Relaxed surfaces of InGa3P4 (P-43m)

Miller indices refer to the conventional cell with roughly a = 5.6 Å. A slab's termination, or an adsorbate's site, needn't be the most stable one. Unless it was free, the lattice is the bulk crystal's, which may come from another functional.

A (100) slab (6 Ga, 2 In and 8 P atoms), relaxed in r2SCAN:
16
Lattice="5.5668 0 0 0 5.5668 0 0 0 25.4735" pbc="T T F"
Ga 2.783 0 8.259
P 4.215 1.643 8.404
P 1.351 3.924 8.404
In 0 0 9.892
Ga 2.783 2.783 9.982
P 1.434 1.442 11.403
P 4.132 4.125 11.403
Ga 2.783 0 12.731
Ga 0 2.783 12.742
P 4.125 1.434 14.071
P 1.442 4.132 14.071
Ga 2.783 2.783 15.491
In 0 0 15.581
P 1.643 1.351 17.07
P 3.924 4.215 17.07
Ga 0 2.783 17.214

A (100) slab with CO added as an adsorbate (1 C, 12 Ga, 4 In, 1 O and 16 P atoms), relaxed in r2SCAN with the first 18 atoms held:
34
Lattice="5.5668 5.5668 0 -5.5668 5.5668 0 0 0 25.4735" pbc="T T F"
Ga -2.783 5.567 7.009
Ga 2.783 5.567 7.009
P -1.351 1.643 7.154
P 1.351 3.924 7.154
P -1.351 7.21 7.154
P 1.351 9.49 7.154
In 0 0 8.642
In 0 5.567 8.642
Ga -2.783 2.783 8.732
Ga 2.783 2.783 8.732
P 1.434 1.442 10.153
P -1.434 4.125 10.153
P 1.434 7.008 10.153
P -1.434 9.692 10.153
Ga 0 2.783 11.492
Ga -2.783 5.567 11.481
Ga 2.783 5.567 11.481
Ga 0 8.35 11.492
P -4.12 4.128 12.815
P 1.439 4.132 12.818
P -1.44 7.005 12.826
P 4.127 6.998 12.816
Ga -2.779 2.783 14.237
Ga 2.758 2.775 14.241
In -0.021 5.532 14.333
In -5.551 5.568 14.317
P -1.653 4.219 15.807
P 3.932 4.214 15.806
P -3.926 6.923 15.809
P 1.637 6.904 15.799
Ga 0.012 8.355 15.957
Ga -0.141 2.632 16.108
C 4.268 6.852 17.652
O 3.992 6.561 18.707
